Relaxed structures from a DFT study of Hf on Ir's site at the 1/2⟨110⟩ 60° dislocation in Ir (Fm-3m)

They can include metastable forms and reference structures, such as a clean host or a free molecule. Learned potentials proposed many of the starting structures, and made any amorphous part.

The defect in the dipole's cell (HfIr629), relaxed in PBEsol with the first 420 atoms held:
630
Lattice="41.2196 0 -0.6772 1.2199 26.5685 0.7014 0 0 8.1259" pbc="T T T"
Ir 29.19 1.041 -0.292
Ir 24.336 1.26 -0.314
Ir 30.854 3.17 -0.224
Ir 26.027 3.374 -0.24
Ir 32.51 5.323 -0.163
Ir 27.737 5.492 -0.171
Ir 22.82 5.698 -0.175
Ir 37.247 5.254 -0.142
Ir 34.148 7.5 -0.118
Ir 38.822 7.468 -0.115
Ir 29.502 7.641 -0.119
Ir 24.94 7.872 -0.109
Ir 20.484 8.04 -0.073
Ir 35.735 9.694 -0.085
Ir 40.367 9.702 -0.11
Ir 31.114 9.81 -0.072
Ir 26.536 10.019 -0.053
Ir 16.011 7.983 0.024
Ir 21.998 10.23 -0.01
Ir 32.693 11.983 -0.032
Ir 28.119 12.183 -0.007
Ir 23.564 12.403 0.025
Ir 29.71 14.351 0.036
Ir 17.475 10.246 0.074
Ir 19.005 12.484 0.07
Ir 25.146 14.57 0.064
Ir 15.953 14.682 0.139
Ir 20.551 14.695 0.09
Ir 31.289 16.51 0.081
Ir 26.728 16.74 0.107
Ir 22.118 16.889 0.12
Ir 12.946 10.178 0.213
Ir 14.444 12.432 0.158
Ir 11.351 14.57 0.23
Ir 28.342 18.902 0.157
Ir 23.715 19.074 0.159
Ir 30.177 21.048 0.21
Ir 25.382 21.24 0.206
Ir 11.497 7.925 0.259
Ir 9.859 12.287 0.304
Ir 31.897 23.159 0.285
Ir 27.056 23.379 0.269
Ir 28.732 25.497 0.338
Ir 23.893 25.694 0.313
Ir 8.376 9.992 0.387
Ir 2.274 7.549 0.544
Ir 6.922 7.704 0.468
Ir 3.773 9.811 0.503
Ir 0.762 5.301 0.563
Ir 5.506 5.436 0.586
Ir 8.803 3.365 0.669
Ir 10.305 5.602 0.677
Ir 12.145 1.304 0.775
Ir 17.028 1.386 0.948
Ir 13.699 3.519 0.879
Ir 21.9 1.357 1.022
Ir 18.641 3.585 1.041
Ir 31.609 0.943 1.074
Ir 26.766 1.15 1.052
Ir 33.252 3.097 1.143
Ir 28.447 3.265 1.122
Ir 23.597 3.489 1.104
Ir 15.245 5.711 1.092
Ir 34.88 5.274 1.2
Ir 39.614 5.263 1.228
Ir 30.131 5.398 1.186
Ir 25.317 5.599 1.183
Ir 20.22 5.746 1.175
Ir 36.484 7.469 1.239
Ir 41.159 7.496 1.235
Ir 31.819 7.558 1.235
Ir 27.206 7.746 1.238
Ir 18.258 8.008 1.315
Ir 22.705 7.995 1.259
Ir 33.421 9.737 1.276
Ir 38.051 9.682 1.26
Ir 28.818 9.905 1.289
Ir 24.265 10.141 1.319
Ir 34.992 11.925 1.309
Ir 30.401 12.073 1.334
Ir 19.733 10.259 1.379
Ir 25.842 12.299 1.363
Ir 21.284 12.469 1.398
Ir 31.987 14.239 1.375
Ir 27.432 14.466 1.405
Ir 22.851 14.649 1.43
Ir 13.752 7.978 1.495
Ir 15.216 10.219 1.49
Ir 16.726 12.467 1.462
Ir 13.652 14.636 1.533
Ir 18.251 14.704 1.465
Ir 29.015 16.632 1.451
Ir 24.428 16.827 1.468
Ir 15.171 16.891 1.512
Ir 19.802 16.921 1.481
Ir 30.62 18.785 1.506
Ir 26.037 19 1.513
Ir 16.707 19.131 1.51
Ir 21.382 19.122 1.511
Ir 13.537 21.285 1.504
Ir 18.272 21.353 1.531
Ir 15.081 23.522 1.514
Ir 11.82 25.629 1.454
Ir 12.154 12.372 1.579
Ir 27.77 21.151 1.564
Ir 23.007 21.306 1.554
Ir 29.471 23.274 1.63
Ir 24.653 23.467 1.613
Ir 19.867 23.557 1.579
Ir 16.652 25.742 1.564
Ir 21.483 25.749 1.647
Ir 9.222 7.81 1.74
Ir 10.664 10.097 1.656
Ir 31.159 25.386 1.703
Ir 26.309 25.604 1.682
Ir 6.079 9.893 1.807
Ir 3.131 5.362 1.928
Ir 4.603 7.618 1.871
Ir 1.461 9.747 1.895
Ir 6.399 3.274 1.99
Ir 7.892 5.521 1.958
Ir 9.719 1.218 2.072
Ir 11.224 3.461 2.081
Ir 14.583 1.353 2.225
Ir 19.468 1.397 2.347
Ir 16.165 3.555 2.34
Ir 12.782 5.647 2.277
Ir 29.19 1.041 2.416
Ir 24.336 1.26 2.395
Ir 21.138 3.581 2.435
Ir 30.854 3.17 2.485
Ir 26.027 3.374 2.469
Ir 32.51 5.323 2.546
Ir 27.737 5.492 2.538
Ir 17.706 5.741 2.507
Ir 22.82 5.698 2.534
Ir 37.247 5.254 2.567
Ir 34.148 7.5 2.59
Ir 38.822 7.468 2.594
Ir 29.502 7.641 2.589
Ir 24.94 7.872 2.6
Ir 20.484 8.04 2.636
Ir 35.735 9.694 2.624
Ir 40.367 9.702 2.598
Ir 31.114 9.81 2.636
Ir 16.011 7.983 2.732
Ir 26.536 10.019 2.656
Ir 21.998 10.23 2.698
Ir 32.693 11.983 2.677
Ir 28.119 12.183 2.702
Ir 23.564 12.403 2.733
Ir 29.71 14.351 2.745
Ir 17.475 10.246 2.783
Ir 19.005 12.484 2.778
Ir 25.146 14.57 2.772
Ir 15.953 14.682 2.848
Ir 20.551 14.695 2.799
Ir 31.289 16.51 2.79
Ir 26.728 16.74 2.816
Ir 17.486 16.921 2.847
Ir 22.118 16.889 2.828
Ir 12.688 23.464 2.837
Ir 12.946 10.178 2.922
Ir 14.444 12.432 2.867
Ir 11.351 14.57 2.938
Ir 12.857 16.839 2.896
Ir 28.342 18.902 2.866
Ir 14.371 19.093 2.871
Ir 19.045 19.142 2.863
Ir 23.715 19.074 2.867
Ir 30.177 21.048 2.919
Ir 25.382 21.24 2.915
Ir 15.905 21.333 2.87
Ir 20.639 21.343 2.898
Ir 17.475 23.554 2.904
Ir 14.233 25.7 2.857
Ir 11.497 7.925 2.968
Ir 9.859 12.287 3.013
Ir 31.897 23.159 2.993
Ir 27.056 23.379 2.977
Ir 22.258 23.529 2.953
Ir 28.732 25.497 3.046
Ir 23.893 25.694 3.022
Ir 19.07 25.762 2.969
Ir 8.376 9.992 3.096
Ir 6.922 7.704 3.177
Ir 3.773 9.811 3.212
Ir 0.762 5.301 3.272
Ir 5.506 5.436 3.295
Ir 2.274 7.549 3.253
Ir 8.803 3.365 3.377
Ir 10.305 5.602 3.386
Ir 12.145 1.304 3.484
Ir 13.699 3.519 3.587
Ir 17.028 1.386 3.657
Ir 21.9 1.357 3.731
Ir 18.641 3.585 3.749
Ir 31.609 0.943 3.783
Ir 26.766 1.15 3.761
Ir 28.447 3.265 3.831
Ir 23.597 3.489 3.813
Ir 15.245 5.711 3.801
Ir 33.252 3.097 3.852
Ir 34.88 5.274 3.908
Ir 39.614 5.263 3.937
Ir 30.131 5.398 3.894
Ir 25.317 5.599 3.892
Ir 20.22 5.746 3.883
Ir 36.484 7.469 3.947
Ir 41.159 7.496 3.944
Ir 31.819 7.558 3.943
Ir 27.206 7.746 3.947
Ir 18.258 8.008 4.023
Ir 22.705 7.995 3.968
Ir 33.421 9.737 3.985
Ir 38.051 9.682 3.968
Ir 28.818 9.905 3.998
Ir 24.265 10.141 4.028
Ir 34.992 11.925 4.018
Ir 30.401 12.073 4.043
Ir 19.733 10.259 4.088
Ir 25.842 12.299 4.071
Ir 21.284 12.469 4.106
Ir 31.987 14.239 4.084
Ir 27.432 14.466 4.114
Ir 22.851 14.649 4.139
Ir 13.752 7.978 4.203
Ir 15.216 10.219 4.199
Ir 16.726 12.467 4.17
Ir 13.652 14.636 4.241
Ir 18.251 14.704 4.174
Ir 29.015 16.632 4.16
Ir 24.428 16.827 4.177
Ir 15.171 16.891 4.221
Ir 19.802 16.921 4.19
Ir 30.62 18.785 4.215
Ir 26.037 19 4.222
Ir 16.707 19.132 4.218
Ir 21.382 19.122 4.219
Ir 13.537 21.285 4.213
Ir 18.272 21.353 4.239
Ir 15.081 23.522 4.222
Ir 11.82 25.629 4.163
Ir 12.154 12.372 4.288
Ir 27.77 21.151 4.273
Ir 23.007 21.306 4.263
Ir 29.471 23.274 4.339
Ir 24.653 23.467 4.322
Ir 19.867 23.557 4.287
Ir 16.652 25.742 4.273
Ir 9.222 7.81 4.449
Ir 10.664 10.097 4.365
Ir 31.159 25.386 4.411
Ir 26.309 25.604 4.39
Ir 21.483 25.749 4.355
Ir 6.079 9.893 4.516
Ir 3.131 5.362 4.637
Ir 4.603 7.618 4.579
Ir 1.461 9.747 4.604
Ir 6.399 3.274 4.699
Ir 7.892 5.521 4.667
Ir 9.719 1.218 4.78
Ir 11.224 3.461 4.79
Ir 14.583 1.353 4.933
Ir 16.165 3.555 5.048
Ir 12.782 5.647 4.985
Ir 29.19 1.041 5.125
Ir 24.336 1.26 5.103
Ir 19.468 1.397 5.056
Ir 21.138 3.581 5.144
Ir 30.854 3.17 5.194
Ir 26.027 3.374 5.178
Ir 27.737 5.492 5.246
Ir 17.706 5.741 5.216
Ir 22.82 5.698 5.243
Ir 32.51 5.323 5.254
Ir 37.247 5.254 5.275
Ir 34.148 7.5 5.299
Ir 38.822 7.468 5.302
Ir 29.502 7.641 5.298
Ir 24.94 7.872 5.308
Ir 20.484 8.04 5.344
Ir 35.735 9.694 5.333
Ir 40.367 9.702 5.307
Ir 31.114 9.81 5.345
Ir 16.011 7.983 5.441
Ir 26.536 10.019 5.365
Ir 21.998 10.23 5.407
Ir 32.693 11.983 5.385
Ir 28.119 12.183 5.411
Ir 23.564 12.403 5.442
Ir 17.475 10.246 5.492
Ir 19.005 12.484 5.487
Ir 29.71 14.351 5.454
Ir 25.146 14.57 5.481
Ir 20.551 14.695 5.508
Ir 31.289 16.51 5.499
Ir 26.728 16.74 5.525
Ir 22.118 16.889 5.537
Ir 12.688 23.464 5.546
Ir 12.946 10.178 5.63
Ir 14.444 12.432 5.576
Ir 11.351 14.57 5.647
Ir 15.953 14.682 5.556
Ir 12.857 16.839 5.605
Ir 17.486 16.921 5.556
Ir 28.342 18.902 5.574
Ir 14.371 19.093 5.58
Ir 19.045 19.142 5.572
Ir 23.715 19.074 5.576
Ir 30.177 21.048 5.628
Ir 25.382 21.24 5.623
Ir 15.905 21.333 5.579
Ir 20.639 21.343 5.607
Ir 17.475 23.554 5.613
Ir 14.233 25.7 5.565
Ir 11.497 7.925 5.676
Ir 9.859 12.287 5.722
Ir 31.897 23.159 5.702
Ir 27.056 23.379 5.686
Ir 22.258 23.529 5.662
Ir 23.893 25.694 5.73
Ir 19.07 25.762 5.678
Ir 8.376 9.992 5.804
Ir 28.732 25.497 5.755
Ir 6.922 7.704 5.885
Ir 3.773 9.811 5.921
Ir 0.762 5.301 5.981
Ir 5.506 5.436 6.003
Ir 2.274 7.549 5.961
Ir 8.803 3.365 6.086
Ir 10.305 5.602 6.094
Ir 12.145 1.304 6.192
Ir 13.699 3.519 6.296
Ir 17.028 1.386 6.366
Ir 21.9 1.357 6.439
Ir 31.609 0.943 6.492
Ir 26.766 1.15 6.47
Ir 28.447 3.265 6.539
Ir 23.597 3.489 6.521
Ir 18.641 3.585 6.458
Ir 15.245 5.711 6.509
Ir 33.252 3.097 6.561
Ir 34.88 5.274 6.617
Ir 39.614 5.263 6.645
Ir 30.131 5.398 6.603
Ir 25.317 5.599 6.6
Ir 20.22 5.746 6.592
Ir 36.484 7.469 6.656
Ir 41.159 7.496 6.652
Ir 31.819 7.558 6.652
Ir 27.206 7.746 6.655
Ir 18.258 8.008 6.732
Ir 22.705 7.995 6.677
Ir 33.421 9.737 6.694
Ir 38.051 9.682 6.677
Ir 28.818 9.905 6.707
Ir 24.265 10.141 6.737
Ir 34.992 11.925 6.726
Ir 19.733 10.259 6.796
Ir 30.401 12.073 6.752
Ir 25.842 12.299 6.78
Ir 21.284 12.469 6.815
Ir 31.987 14.239 6.792
Ir 27.432 14.466 6.823
Ir 22.851 14.649 6.848
Ir 13.752 7.978 6.912
Ir 15.216 10.219 6.908
Ir 16.726 12.467 6.879
Ir 18.251 14.704 6.882
Ir 29.015 16.632 6.869
Ir 24.428 16.827 6.886
Ir 15.171 16.891 6.929
Ir 19.802 16.921 6.899
Ir 30.62 18.785 6.923
Ir 26.037 19 6.931
Ir 16.707 19.132 6.927
Ir 21.382 19.122 6.928
Ir 13.537 21.285 6.922
Ir 18.272 21.353 6.948
Ir 15.081 23.522 6.931
Ir 11.82 25.629 6.871
Ir 12.154 12.372 6.997
Ir 13.652 14.636 6.95
Ir 27.77 21.151 6.981
Ir 23.007 21.306 6.971
Ir 29.471 23.274 7.048
Ir 24.653 23.467 7.03
Ir 19.867 23.557 6.996
Ir 16.652 25.742 6.982
Ir 10.664 10.097 7.074
Ir 31.159 25.386 7.12
Ir 26.309 25.604 7.099
Ir 21.483 25.749 7.064
Ir 9.222 7.81 7.158
Ir 6.079 9.893 7.224
Ir 3.131 5.362 7.346
Ir 4.603 7.618 7.288
Ir 1.461 9.747 7.313
Ir 6.399 3.274 7.407
Ir 7.892 5.521 7.376
Ir 9.719 1.218 7.489
Ir 11.224 3.461 7.498
Ir 14.583 1.353 7.642
Ir 12.782 5.647 7.694
Ir 19.468 1.397 7.765
Ir 16.165 3.555 7.757
Ir 21.138 3.581 7.852
Ir 17.706 5.741 7.925
Ir 12.857 16.839 8.313
Ir 17.486 16.921 8.265
Ir 14.371 19.093 8.289
Ir 19.045 19.142 8.28
Ir 15.905 21.333 8.287
Ir 20.639 21.343 8.316
Ir 12.688 23.464 8.254
Ir 17.475 23.554 8.321
Ir 14.233 25.7 8.274
Ir 22.258 23.529 8.371
Ir 19.07 25.762 8.387
Ir 34.015 0.879 -0.267
Ir 38.834 0.864 -0.218
Ir 35.641 3.061 -0.199
Ir 40.432 3.061 -0.128
Ir 37.293 11.902 -0.064
Ir 38.828 14.13 -0.056
Ir 40.345 16.356 -0.081
Ir 34.266 14.157 0.003
Ir 35.824 16.351 0.029
Ir 41.781 18.636 -0.006
Ir 37.312 18.575 0.089
Ir 32.866 18.651 0.139
Ir 35.174 20.877 0.206
Ir 40.163 20.87 0.203
Ir 36.8 23.021 0.318
Ir 5.271 12.087 0.447
Ir 6.763 14.383 0.361
Ir 3.668 16.461 0.448
Ir 41.693 23.077 0.359
Ir 38.444 25.219 0.401
Ir 33.584 25.288 0.359
Ir 2.175 14.211 0.511
Ir 2.456 0.94 0.617
Ir 3.994 3.188 0.612
Ir 0.672 11.95 0.553
Ir 7.293 1.124 0.683
Ir 36.421 0.855 1.105
Ir 38.033 3.052 1.18
Ir 39.591 11.91 1.265
Ir 36.547 14.122 1.333
Ir 41.106 14.153 1.255
Ir 38.088 16.351 1.337
Ir 2.125 25.24 1.302
Ir 33.558 16.404 1.414
Ir 39.542 18.618 1.404
Ir 5.494 23.207 1.429
Ir 6.995 25.455 1.399
Ir 35.09 18.573 1.474
Ir 12.04 19.035 1.535
Ir 4.033 20.962 1.493
Ir 8.814 21.143 1.505
Ir 10.297 23.39 1.468
Ir 9.056 14.483 1.646
Ir 10.549 16.768 1.583
Ir 7.403 18.87 1.622
Ir 32.627 20.94 1.566
Ir 37.678 20.859 1.577
Ir 34.323 23.063 1.65
Ir 7.566 12.185 1.733
Ir 5.957 16.578 1.705
Ir 39.27 23.037 1.7
Ir 36.012 25.228 1.731
Ir 4.471 14.283 1.793
Ir 2.838 18.647 1.816
Ir 40.866 25.267 1.806
Ir 0.053 0.866 1.917
Ir 1.6 3.115 1.939
Ir 2.972 12.011 1.86
Ir 1.392 16.4 1.885
Ir 4.868 1.026 2.008
Ir 1.391 20.929 2.279
Ir 34.015 0.878 2.442
Ir 38.839 0.856 2.494
Ir 35.64 3.059 2.51
Ir 40.429 3.063 2.58
Ir 37.293 11.902 2.645
Ir 40.348 16.374 2.633
Ir 38.827 14.131 2.654
Ir 34.266 14.156 2.711
Ir 35.824 16.349 2.737
Ir 41.807 18.653 2.667
Ir 4.548 25.34 2.718
Ir 32.866 18.65 2.847
Ir 37.312 18.563 2.798
Ir 3.054 23.056 2.75
Ir 7.896 23.306 2.801
Ir 9.411 25.547 2.781
Ir 9.719 18.96 2.92
Ir 35.183 20.884 2.919
Ir 40.185 20.875 2.918
Ir 6.443 21.052 2.87
Ir 11.179 21.22 2.86
Ir 8.248 16.679 2.99
Ir 36.797 23.032 3.029
Ir 6.765 14.378 3.068
Ir 3.669 16.479 3.147
Ir 5.1 18.768 3.054
Ir 41.705 23.073 3.07
Ir 38.435 25.221 3.108
Ir 33.585 25.288 3.067
Ir 5.272 12.086 3.155
Ir 2.175 14.209 3.224
Ir 2.455 0.936 3.325
Ir 3.993 3.187 3.32
Ir 0.671 11.949 3.262
Ir 7.291 1.123 3.391
Ir 36.421 0.853 3.816
Ir 38.032 3.052 3.884
Ir 39.591 11.912 3.974
Ir 36.547 14.122 4.042
Ir 41.106 14.156 3.962
Ir 38.088 16.349 4.048
Ir 2.125 25.237 4.016
Ir 33.558 16.404 4.122
Ir 39.546 18.618 4.108
Ir 5.488 23.205 4.139
Ir 6.992 25.453 4.106
Ir 35.089 18.574 4.183
Ir 12.04 19.034 4.244
Ir 4.049 20.947 4.214
Ir 8.812 21.143 4.21
Ir 10.303 23.391 4.175
Ir 10.548 16.767 4.292
Ir 7.405 18.867 4.325
Ir 32.625 20.939 4.27
Ir 37.665 20.855 4.258
Ir 7.566 12.186 4.443
Ir 9.056 14.483 4.355
Ir 5.959 16.575 4.409
Ir 39.262 23.033 4.399
Ir 34.322 23.064 4.358
Ir 36.012 25.226 4.444
Ir 4.472 14.282 4.495
Ir 40.855 25.266 4.486
Ir 0.048 0.867 4.626
Ir 1.6 3.113 4.647
Ir 2.972 12.009 4.568
Ir 1.387 16.409 4.594
Ir 2.835 18.647 4.553
Ir 4.867 1.026 4.713
Ir 1.392 20.925 4.964
Ir 34.015 0.879 5.151
Ir 38.835 0.864 5.205
Ir 35.64 3.061 5.219
Ir 40.432 3.06 5.289
Ir 40.347 16.378 5.347
Ir 37.293 11.902 5.353
Ir 38.826 14.129 5.363
Ir 34.266 14.157 5.42
Ir 35.824 16.351 5.445
Ir 41.805 18.673 5.376
Ir 4.547 25.335 5.427
Ir 37.312 18.571 5.506
Ir 3.038 23.038 5.473
Ir 7.902 23.308 5.507
Ir 9.411 25.547 5.488
Ir 32.865 18.652 5.557
Ir 9.716 18.958 5.631
Ir 35.168 20.879 5.632
Ir 40.155 20.874 5.629
Ir 6.464 21.058 5.555
Ir 11.175 21.22 5.567
Ir 8.247 16.68 5.7
Ir 36.801 23.017 5.74
Ir 6.763 14.384 5.778
Ir 3.678 16.447 5.837
Ir 5.111 18.763 5.752
Ir 41.675 23.094 5.789
Ir 38.439 25.219 5.819
Ir 33.585 25.288 5.776
Ir 5.271 12.087 5.864
Ir 2.174 14.209 5.931
Ir 2.454 0.938 6.032
Ir 3.994 3.187 6.029
Ir 0.671 11.95 5.97
Ir 7.295 1.125 6.099
Ir 36.423 0.851 6.523
Ir 38.033 3.052 6.596
Ir 39.59 11.909 6.682
Ir 41.106 14.153 6.668
Ir 2.135 25.239 6.723
Ir 36.547 14.122 6.751
Ir 33.558 16.404 6.831
Ir 38.086 16.352 6.755
Ir 39.555 18.61 6.814
Ir 5.49 23.209 6.842
Ir 7.002 25.457 6.813
Ir 35.091 18.572 6.891
Ir 4.149 20.912 6.943
Ir 8.81 21.143 6.92
Ir 10.297 23.39 6.884
Ir 10.548 16.768 7.001
Ir 7.406 18.868 7.036
Ir 12.04 19.034 6.953
Ir 32.63 20.941 6.981
Ir 37.742 20.855 6.98
Ir 9.056 14.483 7.063
Ir 5.955 16.578 7.124
Ir 39.296 23.042 7.115
Ir 34.328 23.062 7.067
Ir 7.566 12.186 7.151
Ir 4.471 14.283 7.208
Ir 2.889 18.591 7.225
Ir 36.012 25.227 7.151
Ir 40.885 25.247 7.211
Ir 0.045 0.866 7.333
Ir 2.972 12.009 7.278
Ir 1.388 16.416 7.3
Ir 4.871 1.029 7.423
Ir 1.6 3.113 7.356
Hf 1.513 20.903 7.684
Ir 4.592 25.373 8.13
Ir 3.116 23.103 8.19
Ir 7.898 23.305 8.219
Ir 9.411 25.547 8.198
Ir 9.715 18.96 8.339
Ir 6.46 21.053 8.296
Ir 11.177 21.22 8.276
Ir 8.246 16.68 8.409
Ir 5.102 18.781 8.476
